Relaxed structures from a DFT study of these cases:
- MoCl5 adsorbed on a full inhibitor layer of 3-hexyne (bound by hexyne → C6H9* + ½ H2; 3.0 per nm²) on bare Pt(111)
- the reaction MoCl5 → MoCl4* + Cl* at a full inhibitor layer of 3-hexyne (bound by hexyne → C6H9* + ½ H2; 3.0 per nm²) on bare Pt(111)
- MoCl5 adsorbed on a full inhibitor layer of 3-hexyne (bound by hexyne → C6H9* + ½ H2; 3.0 per nm²), less one molecule per cell, on bare Pt(111)
- the reaction MoCl5 → MoCl4* + Cl* at a full inhibitor layer of 3-hexyne (bound by hexyne → C6H9* + ½ H2; 3.0 per nm²), less one molecule per cell, on bare Pt(111)

They can include metastable forms and reference structures, such as a clean host or a free molecule. Learned potentials proposed many of the starting structures, and made any amorphous part.

A slab (C24Cl5H36MoPt100, net moment 1.7 μB), relaxed in r2SCAN+rVV10 with the first 50 atoms held:
166
Lattice="13.878 0 0 -6.939 12.0187 0 0 0 25" pbc="T T F"
Pt 0 1.602 6
Pt 2.776 1.602 6
Pt 5.551 1.602 6
Pt 8.327 1.602 6
Pt 11.102 1.602 6
Pt -1.388 4.006 6
Pt 1.388 4.006 6
Pt 4.163 4.006 6
Pt 6.939 4.006 6
Pt 9.715 4.006 6
Pt -2.776 6.41 6
Pt 0 6.41 6
Pt 2.776 6.41 6
Pt 5.551 6.41 6
Pt 8.327 6.41 6
Pt -4.163 8.814 6
Pt -1.388 8.814 6
Pt 1.388 8.814 6
Pt 4.163 8.814 6
Pt 6.939 8.814 6
Pt -5.551 11.217 6
Pt -2.776 11.217 6
Pt 0 11.217 6
Pt 2.776 11.217 6
Pt 5.551 11.217 6
Pt 1.388 0.801 8.266
Pt 4.163 0.801 8.266
Pt 6.939 0.801 8.266
Pt 9.715 0.801 8.266
Pt 12.49 0.801 8.266
Pt 0 3.205 8.266
Pt 2.776 3.205 8.266
Pt 5.551 3.205 8.266
Pt 8.327 3.205 8.266
Pt 11.102 3.205 8.266
Pt -1.388 5.609 8.266
Pt 1.388 5.609 8.266
Pt 4.163 5.609 8.266
Pt 6.939 5.609 8.266
Pt 9.715 5.609 8.266
Pt -2.776 8.012 8.266
Pt 0 8.012 8.266
Pt 2.776 8.012 8.266
Pt 5.551 8.012 8.266
Pt 8.327 8.012 8.266
Pt -4.163 10.416 8.266
Pt -1.388 10.416 8.266
Pt 1.388 10.416 8.266
Pt 4.163 10.416 8.266
Pt 6.939 10.416 8.266
Pt 2.73 0.023 10.526
Pt 11.097 0.006 10.501
Pt 1.367 2.414 10.496
Pt 4.15 2.38 10.509
Pt 12.439 2.434 10.502
Pt 2.746 4.847 10.517
Pt 5.502 4.782 10.519
Pt 8.293 4.798 10.503
Pt 11.068 4.812 10.527
Pt -1.341 7.174 10.509
Pt 6.927 7.208 10.489
Pt -2.778 9.635 10.487
Pt 0.025 9.624 10.504
Pt 2.756 9.632 10.537
Pt 5.547 9.585 10.523
Pt 8.334 9.585 10.537
Pt -1.413 12.016 10.549
Pt 6.92 11.967 10.54
Pt 8.363 0.029 10.613
Pt 6.93 2.374 10.614
Pt 9.644 2.424 10.57
Pt 0.033 4.787 10.597
Pt -4.086 7.248 10.631
Pt 1.38 7.211 10.624
Pt 4.134 7.24 10.589
Pt -0.129 1.566 12.703
Pt 8.305 6.411 12.692
Pt -1.381 8.841 12.691
Pt 2.621 1.508 12.825
Pt 10.977 1.617 12.772
Pt -1.489 3.933 12.834
Pt 6.829 3.913 12.803
Pt 4.033 4.021 12.758
Pt 5.44 6.436 12.765
Pt -2.828 11.195 12.839
Pt -0.055 11.227 12.796
Pt 5.516 11.226 12.827
Pt 5.404 1.558 12.86
Pt 1.252 4.004 12.94
Pt 9.561 3.966 12.912
Pt -2.796 6.417 12.926
Pt 1.317 8.844 12.949
Pt 4.06 8.847 12.884
Pt 6.859 8.751 12.875
Pt -5.662 11.147 12.872
Pt 2.678 11.285 12.944
Pt 0.006 6.457 12.961
Pt 2.717 6.468 13.02
Pt -4.156 8.751 12.976
Pt 8.199 1.58 13.273
C 2.847 3.819 14.38
C -1.942 5.028 14.425
C -4.891 10.142 14.448
C 2.216 2.582 14.451
C -1.246 6.232 14.508
C 3.622 10.113 14.46
C -3.515 10.338 14.513
C 4.706 10.972 14.584
Cl 6.355 5.339 14.755
C 9.608 4.418 14.925
C 6.997 8.67 14.936
H 9.146 5.402 15.04
C 1.365 9.124 14.993
C 3.026 6.242 15.051
Cl 5.263 1.698 15.211
H 7.252 7.636 15.16
H 0.612 9.887 15.185
H -0.486 2.368 15.306
H 3.959 6.753 15.291
H 6.005 8.869 15.343
C 11.026 4.431 15.449
H 1.041 8.194 15.45
H -1.64 9.884 15.368
H 8.999 3.704 15.469
C 3.06 4.782 15.498
H 2.202 6.77 15.521
H -0.958 8.084 15.527
C 2.719 9.574 15.528
C 8.069 9.597 15.501
H 6.388 11.783 15.513
H 1.504 0.92 15.571
Mo 7.67 1.539 15.712
C 1.604 2.001 15.699
H 11.35 3.408 15.656
C -2.583 10.335 15.68
H 11.863 0.631 15.781
C -1.283 7.071 15.75
H -2.322 11.392 15.813
C 5.334 11.635 15.758
H 4.035 4.539 15.942
H 3.234 8.744 16.025
H 7.629 10.442 16.039
C 0.251 2.598 16.08
H -2.328 7.141 16.071
H 0.301 3.685 16.162
H 8.654 9.041 16.237
H 2.306 4.601 16.275
H 2.558 10.352 16.283
H -2.81 4.983 16.397
H 2.327 2.163 16.508
Cl 9.833 1.446 16.575
H 0.587 6.304 16.553
C -0.439 6.478 16.879
Cl 0.23 11.654 16.877
H -0.096 2.189 17.032
H -3.322 8.74 16.995
C -3.033 9.79 17.031
H 5.453 9.929 17.12
C 5.167 10.982 17.128
Cl 7.186 3.258 17.161
H -0.842 5.523 17.22
H -3.864 10.363 17.443
H 4.144 11.063 17.491
H -0.414 7.161 17.73
H -2.195 9.882 17.725
H 5.81 11.498 17.845

A slab (C24H36Pt100), relaxed in r2SCAN+rVV10 with the first 50 atoms held:
160
Lattice="13.878 0 0 -6.939 12.0187 0 0 0 25" pbc="T T F"
Pt 0 1.602 6
Pt 2.776 1.602 6
Pt 5.551 1.602 6
Pt 8.327 1.602 6
Pt 11.102 1.602 6
Pt -1.388 4.006 6
Pt 1.388 4.006 6
Pt 4.163 4.006 6
Pt 6.939 4.006 6
Pt 9.715 4.006 6
Pt -2.776 6.41 6
Pt 0 6.41 6
Pt 2.776 6.41 6
Pt 5.551 6.41 6
Pt 8.327 6.41 6
Pt -4.163 8.814 6
Pt -1.388 8.814 6
Pt 1.388 8.814 6
Pt 4.163 8.814 6
Pt 6.939 8.814 6
Pt -5.551 11.217 6
Pt -2.776 11.217 6
Pt 0 11.217 6
Pt 2.776 11.217 6
Pt 5.551 11.217 6
Pt 1.388 0.801 8.266
Pt 4.163 0.801 8.266
Pt 6.939 0.801 8.266
Pt 9.715 0.801 8.266
Pt 12.49 0.801 8.266
Pt 0 3.205 8.266
Pt 2.776 3.205 8.266
Pt 5.551 3.205 8.266
Pt 8.327 3.205 8.266
Pt 11.102 3.205 8.266
Pt -1.388 5.609 8.266
Pt 1.388 5.609 8.266
Pt 4.163 5.609 8.266
Pt 6.939 5.609 8.266
Pt 9.715 5.609 8.266
Pt -2.776 8.012 8.266
Pt 0 8.012 8.266
Pt 2.776 8.012 8.266
Pt 5.551 8.012 8.266
Pt 8.327 8.012 8.266
Pt -4.163 10.416 8.266
Pt -1.388 10.416 8.266
Pt 1.388 10.416 8.266
Pt 4.163 10.416 8.266
Pt 6.939 10.416 8.266
Pt 2.723 0.027 10.539
Pt -1.394 2.449 10.493
Pt 1.386 2.419 10.515
Pt 4.135 2.404 10.508
Pt 6.909 2.377 10.482
Pt 9.678 2.441 10.494
Pt 2.764 4.848 10.546
Pt 5.497 4.811 10.51
Pt 8.308 4.825 10.514
Pt 11.083 4.831 10.538
Pt -1.365 7.168 10.53
Pt 6.936 7.221 10.508
Pt -2.799 9.63 10.5
Pt 0.007 9.587 10.511
Pt 2.75 9.599 10.548
Pt 5.546 9.585 10.548
Pt -1.437 11.996 10.519
Pt 1.429 11.99 10.545
Pt 4.178 12.007 10.488
Pt 0.056 4.793 10.612
Pt 4.109 7.256 10.567
Pt 8.324 9.589 10.556
Pt 6.926 11.962 10.559
Pt -4.112 7.246 10.669
Pt 1.361 7.196 10.652
Pt -0.082 1.589 12.717
Pt 11.021 1.659 12.684
Pt -1.421 8.848 12.706
Pt 5.506 1.612 12.784
Pt 8.225 1.617 12.777
Pt -1.452 3.965 12.846
Pt 4.15 4.032 12.828
Pt 6.854 4.001 12.764
Pt 5.508 6.413 12.758
Pt 8.226 6.383 12.795
Pt -0.062 11.258 12.752
Pt 2.703 1.54 12.856
Pt 9.558 3.966 12.901
Pt 4.084 8.826 12.9
Pt 6.846 8.76 12.935
Pt -5.664 11.176 12.907
Pt -2.8 11.255 12.86
Pt 2.672 11.3 12.897
Pt 5.521 11.275 12.877
Pt 1.322 4.017 12.973
Pt -2.884 6.404 12.972
Pt -0.038 6.441 13.004
Pt 2.747 6.462 13.01
Pt -4.188 8.762 12.982
Pt 1.275 8.829 12.976
C 2.948 3.84 14.417
C -2.031 5.015 14.437
C 3.564 10.032 14.43
C 4.263 11.239 14.429
C 2.309 2.607 14.483
C -1.347 6.23 14.523
C -4.844 10.151 14.465
C -3.491 10.473 14.548
C 9.587 4.007 14.964
C 3.053 6.274 15.045
C 6.938 8.786 14.997
C 1.292 9.169 15.015
H 11.436 1.198 15.204
H 8.859 4.771 15.245
H 0.614 10.01 15.182
H 9.245 3.038 15.331
H 3.961 6.829 15.285
H 6.99 7.74 15.307
H 5.993 9.203 15.345
H -0.399 2.391 15.365
H -1.599 10.147 15.44
C 10.981 4.368 15.48
C 3.149 4.825 15.522
H 2.197 6.771 15.497
H -1.116 8.111 15.507
H 0.89 8.286 15.506
C 2.687 9.517 15.525
C 8.138 9.576 15.531
C 11.23 0.19 15.58
H 1.565 0.961 15.612
C 1.692 2.039 15.735
C -2.567 10.564 15.731
H 11.504 3.465 15.815
C -1.404 7.089 15.754
H -2.37 11.64 15.83
H 4.144 4.631 15.941
H 10.234 0.223 16.036
H 3.169 8.636 15.959
C 0.352 2.669 16.11
H 0.407 3.759 16.116
H -2.45 7.132 16.079
H -5.138 8.918 16.163
H 7.792 10.397 16.169
H 6.337 11.873 16.161
H 2.423 4.634 16.323
H 2.62 10.263 16.329
H 10.895 5.026 16.355
H 2.418 2.194 16.544
H 0.494 6.391 16.549
C 5.344 11.813 16.61
C -0.535 6.535 16.882
H 5.19 10.789 16.962
H 0.026 2.324 17.094
H -3.186 8.937 17.052
C -3.011 10.012 17.082
H -0.905 5.566 17.225
H -3.919 10.496 17.441
H 12.25 0.462 17.473
H -0.528 7.219 17.733
H -2.222 10.198 17.813
